Relaxed structures: Pm-3m CsBr(110) on F-43m GaSb(110)

1 cell of CsBr(110) on 1 of GaSb(110), with [001] along [1-10]; the film is strained by +1.1% and +1.1% in the plane and −0.5% along its normal. The learned potential PET-MAD placed the film on the substrate, for up to three pairs of terminations. DFT then relaxed up to 6 Å on each side of the interface, with the rest of the substrate held and the rest of the film rigid, and the same atoms of each slab alone.

The interface (6 Br, 6 Cs, 11 Ga and 11 Sb atoms), relaxed in r2SCAN+rVV10:
34
Lattice="4.3202 0 0 0 6.1097 0 0 0 53.76" pbc="T T F"
Sb 2.155 1.736 6.631
Ga 4.313 0.458 7.411
Ga 2.165 3.026 8.969
Sb 0.003 4.568 9.097
Ga 0.003 0.015 11.24
Sb 2.163 1.552 11.204
Ga 2.16 3.055 13.386
Sb 0 4.582 13.386
Ga 0 0 15.546
Sb 2.16 1.527 15.546
Ga 2.16 3.055 17.706
Sb 0 4.582 17.706
Ga 0 0 19.866
Sb 2.16 1.527 19.866
Ga 2.16 3.055 22.026
Sb 0 4.582 22.026
Ga 0.001 0.009 24.177
Sb 2.161 1.544 24.21
Sb 0.002 4.548 26.332
Ga 2.162 3.001 26.441
Ga 0.003 0.384 28.079
Sb 2.164 1.703 28.774
Br 2.183 5.618 31.987
Cs 0.019 2.601 32.089
Br 2.182 2.566 35.029
Cs 0.023 5.626 35.005
Cs 0.023 2.563 38.016
Br 2.183 5.618 38.016
Br 2.183 2.563 41.02
Cs 0.023 5.618 41.02
Cs 0.033 2.572 44.034
Br 2.175 5.616 44.041
Br 2.186 2.56 47.041
Cs 0.029 5.619 47.027

The strained slab of Pm-3m CsBr(110) alone (6 Br and 6 Cs atoms), relaxed in r2SCAN+rVV10:
12
Lattice="4.3202 0 0 0 6.1097 0 0 0 28.8" pbc="T T F"
Cs 0.025 2.545 6.888
Br 2.184 5.594 6.868
Br 2.185 2.545 9.87
Cs 0.025 5.6 9.882
Cs 0.024 2.552 12.907
Br 2.184 5.607 12.907
Br 2.184 2.552 15.912
Cs 0.024 5.607 15.912
Cs 0.034 2.56 18.926
Br 2.176 5.604 18.932
Br 2.186 2.548 21.932
Cs 0.03 5.607 21.918
